Relaxed surfaces of Sr3GeO (Pnma)

Miller indices refer to the conventional cell with roughly a = 7.1 Å, b = 10.1 Å, c = 7.1 Å. A slab's termination, or an adsorbate's site, needn't be the most stable one. Unless it was free, the lattice is the bulk crystal's, which may come from another functional.

A (100) slab with CO added as an adsorbate (CGe8O9Sr24), relaxed in r2SCAN+rVV10 with the first 20 atoms held:
42
Lattice="7.1092 0 0 0 10.0599 0 0 0 29.2407" pbc="T T F"
Sr 1.305 5.071 6.738
Sr 1.305 10.018 6.738
Sr 3.846 7.545 7.972
Sr 3.533 2.515 8.105
O 3.368 5.07 8.07
O 3.368 10.02 8.07
Ge 0.249 2.515 8.224
Ge 0.172 7.545 8.292
Sr 5.579 0.131 9.478
Sr 5.579 4.899 9.478
Sr 2.044 5.207 10.13
Sr 2.044 9.883 10.13
Ge 3.638 2.515 11.456
Sr 0.263 2.515 11.613
O 7.089 5.037 11.608
Sr 6.845 7.545 11.602
O 7.089 10.053 11.608
Ge 3.602 7.545 11.708
Sr 5.091 0.204 13.1
Sr 5.091 4.826 13.1
Sr 1.538 5.238 13.635
Sr 1.533 9.856 13.649
Ge 0.048 2.529 15.02
Sr 3.295 2.513 15.135
O 3.537 5.043 15.132
Sr 3.847 7.549 15.119
O 3.544 10.05 15.131
Ge 0.087 7.543 15.341
Sr 5.616 0.183 16.625
Sr 5.593 4.847 16.628
Sr 1.97 5.18 17.216
Sr 2.027 9.903 17.258
Ge 3.671 2.503 18.354
O 6.976 0.067 18.65
Sr 0.369 2.524 18.75
O 6.929 4.992 18.667
Ge 3.739 7.547 18.654
Sr 7.107 7.561 18.856
Sr 4.895 0.167 20.013
Sr 4.81 4.871 20.003
C 4.914 7.714 20.575
O 5.041 6.792 21.397
